Relaxed structures: Pm-3m NbO(100) on Im-3m W(100)

5 cells of NbO(100) on 9 of W(100), with [02-1] along [001]; the film is strained by +0.7% and +0.7% in the plane and −0.2% along its normal. The learned potential PET-MAD placed the film on the substrate, for up to three pairs of terminations. DFT then relaxed up to 6 Å on each side of the interface, with the rest of the substrate held and the rest of the film rigid, and the same atoms of each slab alone.

The interface (45 Nb, 45 O and 72 W atoms), relaxed in r2SCAN+rVV10:
162
Lattice="9.4765 0 0 0 9.4765 0 0 0 38.4" pbc="T T F"
W 1.586 1.579 7.425
W 4.745 1.579 7.425
W 7.904 1.579 7.425
W 1.586 4.738 7.425
W 4.745 4.738 7.425
W 7.904 4.738 7.425
W 1.586 7.897 7.425
W 4.745 7.897 7.425
W 7.904 7.897 7.425
W 0.002 0.001 8.82
W 3.161 0.001 8.82
W 6.32 0.001 8.82
W 0.002 3.159 8.82
W 3.161 3.159 8.82
W 6.32 3.159 8.82
W 0.002 6.318 8.82
W 3.161 6.318 8.82
W 6.32 6.318 8.82
W 1.58 1.579 10.47
W 4.739 1.579 10.47
W 7.898 1.579 10.47
W 1.58 4.738 10.47
W 4.739 4.738 10.47
W 7.898 4.738 10.47
W 1.58 7.897 10.47
W 4.739 7.897 10.47
W 7.898 7.897 10.47
W 0 0 12.014
W 3.159 0 12.014
W 6.318 0 12.014
W 0 3.159 12.014
W 3.159 3.159 12.014
W 6.318 3.159 12.014
W 0 6.318 12.014
W 3.159 6.318 12.014
W 6.318 6.318 12.014
W 1.574 1.589 13.599
W 4.737 1.593 13.619
W 7.884 1.578 13.619
W 1.585 4.729 13.599
W 4.752 4.74 13.62
W 7.898 4.725 13.62
W 1.58 7.897 13.591
W 4.748 7.902 13.598
W 7.888 7.891 13.599
W 3.145 0.029 15.142
W 0.015 6.29 15.141
W 3.188 6.333 15.143
W 9.449 9.463 15.14
W 6.294 0.006 15.185
W 9.47 3.136 15.185
W 3.165 3.184 15.186
W 6.317 3.159 15.241
W 6.342 6.311 15.186
W 1.53 1.579 16.724
W 1.628 4.741 16.727
W 7.899 7.847 16.727
W 1.582 7.898 16.707
W 4.738 7.945 16.722
W 7.823 1.525 16.827
W 4.683 1.653 16.828
W 7.951 4.663 16.829
W 4.812 4.793 16.83
W 2.979 0.134 18.249
W 0.175 6.193 18.244
W 9.349 9.305 18.239
W 3.293 6.502 18.255
W 0.033 2.913 18.381
W 3.124 3.407 18.38
W 6.566 6.345 18.38
W 6.071 9.436 18.381
W 6.316 3.155 18.485
Nb 7.482 1.259 20.235
Nb 4.421 1.983 20.233
Nb 8.205 4.324 20.236
Nb 5.141 5.043 20.233
Nb 1 0.431 20.399
Nb 2.132 5.877 20.392
Nb 9.019 7.335 20.387
Nb 3.572 8.468 20.405
O 5.478 0.272 20.514
O 9.19 2.323 20.514
O 3.432 3.985 20.514
O 7.14 6.03 20.514
Nb 1.574 3.153 20.576
Nb 6.291 7.883 20.575
O 1.562 7.891 20.832
Nb 6.308 3.153 22.448
O 7.294 1.288 22.486
O 4.443 2.164 22.485
O 8.174 4.138 22.485
O 5.318 5.017 22.485
O 0.641 0.349 22.605
Nb 2.586 1.233 22.591
Nb 0.552 5.077 22.59
O 2.493 5.96 22.601
Nb 4.383 6.873 22.592
O 9.111 6.966 22.601
O 3.5 8.818 22.607
Nb 8.227 8.907 22.59
O 1.568 3.154 22.652
O 6.304 7.893 22.651
O 5.369 0.316 24.635
Nb 7.252 1.28 24.617
Nb 4.433 2.209 24.617
O 9.144 2.216 24.634
O 3.468 4.091 24.635
Nb 8.179 4.099 24.617
Nb 5.362 5.026 24.618
O 7.244 5.992 24.635
O 1.568 7.892 24.641
Nb 0.63 0.319 24.655
Nb 1.568 3.153 24.666
Nb 2.503 5.989 24.655
Nb 9.141 6.954 24.654
Nb 6.305 7.892 24.666
Nb 3.471 8.827 24.657
O 0.62 0.312 26.742
Nb 2.517 1.258 26.671
O 7.251 1.26 26.744
O 4.41 2.207 26.742
O 1.565 3.155 26.744
Nb 6.307 3.154 26.671
O 8.201 4.102 26.742
Nb 0.621 5.049 26.671
O 5.356 5.05 26.744
O 2.515 5.998 26.742
Nb 4.412 6.944 26.671
O 9.147 6.946 26.744
O 6.306 7.893 26.742
O 3.461 8.841 26.744
Nb 8.203 8.84 26.671
O 5.357 0.311 28.77
O 9.148 2.207 28.77
O 3.462 4.102 28.77
O 7.253 5.997 28.77
O 1.567 7.893 28.77
Nb 0.618 0.313 28.932
Nb 7.26 1.25 28.931
Nb 4.409 2.208 28.932
Nb 1.574 3.146 28.931
Nb 8.199 4.103 28.932
Nb 5.365 5.041 28.931
Nb 2.513 5.999 28.932
Nb 9.155 6.936 28.931
Nb 6.304 7.894 28.932
Nb 3.47 8.831 28.931
Nb 2.519 1.267 30.82
Nb 6.309 3.162 30.82
Nb 0.623 5.057 30.82
Nb 4.414 6.953 30.82
Nb 8.205 8.848 30.82
O 0.618 0.313 30.948
O 7.254 1.262 30.95
O 4.409 2.208 30.948
O 1.568 3.157 30.95
O 8.199 4.104 30.948
O 5.359 5.052 30.95
O 2.513 5.999 30.948
O 9.15 6.947 30.95
O 6.304 7.894 30.948
O 3.464 8.843 30.95

The strained slab of Pm-3m NbO(100) alone (45 Nb and 45 O atoms), relaxed in r2SCAN+rVV10:
90
Lattice="9.4765 0 0 0 9.4765 0 0 0 24" pbc="T T F"
O 5.362 0.313 6.714
O 9.152 2.208 6.714
O 3.466 4.104 6.714
O 7.257 5.999 6.714
O 1.571 7.894 6.714
Nb 0.622 0.315 7.043
Nb 7.256 1.263 7.044
Nb 4.413 2.21 7.043
Nb 1.57 3.158 7.044
Nb 8.204 4.105 7.043
Nb 5.361 5.053 7.044
Nb 2.518 6.001 7.043
Nb 9.152 6.949 7.044
Nb 6.308 7.896 7.043
Nb 3.466 8.844 7.044
Nb 2.519 1.261 8.989
Nb 6.309 3.156 8.989
Nb 0.623 5.051 8.989
Nb 4.414 6.947 8.989
Nb 8.205 8.842 8.989
O 0.623 0.314 9.078
O 7.257 1.26 9.078
O 4.414 2.209 9.078
O 1.571 3.155 9.078
O 8.204 4.104 9.078
O 5.361 5.051 9.078
O 2.519 5.999 9.078
O 9.152 6.946 9.078
O 6.309 7.895 9.078
O 3.466 8.841 9.078
O 5.362 0.313 11.134
O 9.152 2.208 11.134
O 3.466 4.103 11.134
O 7.257 5.999 11.134
O 1.571 7.894 11.134
Nb 0.623 0.313 11.199
Nb 7.257 1.26 11.2
Nb 4.414 2.208 11.199
Nb 1.571 3.155 11.2
Nb 8.204 4.103 11.199
Nb 5.362 5.051 11.2
Nb 2.518 5.999 11.199
Nb 9.152 6.946 11.2
Nb 6.309 7.894 11.199
Nb 3.466 8.841 11.2
Nb 2.52 1.261 13.214
Nb 6.31 3.156 13.214
Nb 0.624 5.051 13.214
Nb 4.415 6.947 13.214
Nb 8.206 8.842 13.214
O 0.623 0.314 13.285
O 7.254 1.262 13.287
O 4.413 2.21 13.285
O 1.569 3.157 13.287
O 8.204 4.105 13.285
O 5.359 5.053 13.287
O 2.518 6 13.285
O 9.15 6.948 13.287
O 6.309 7.896 13.285
O 3.464 8.843 13.287
O 5.36 0.314 15.313
O 9.151 2.209 15.313
O 3.465 4.104 15.313
O 7.256 6 15.313
O 1.57 7.895 15.313
Nb 0.621 0.315 15.475
Nb 7.263 1.253 15.474
Nb 4.412 2.211 15.475
Nb 1.577 3.148 15.474
Nb 8.202 4.106 15.475
Nb 5.368 5.043 15.474
Nb 2.517 6.001 15.475
Nb 9.159 6.939 15.474
Nb 6.307 7.896 15.475
Nb 3.473 8.834 15.474
Nb 2.522 1.269 17.363
Nb 6.312 3.165 17.363
Nb 0.626 5.06 17.363
Nb 4.417 6.955 17.363
Nb 8.208 8.851 17.363
O 0.621 0.316 17.491
O 7.257 1.264 17.492
O 4.412 2.211 17.491
O 1.571 3.159 17.492
O 8.202 4.106 17.491
O 5.362 5.055 17.492
O 2.516 6.001 17.491
O 9.153 6.95 17.492
O 6.307 7.897 17.491
O 3.467 8.845 17.492
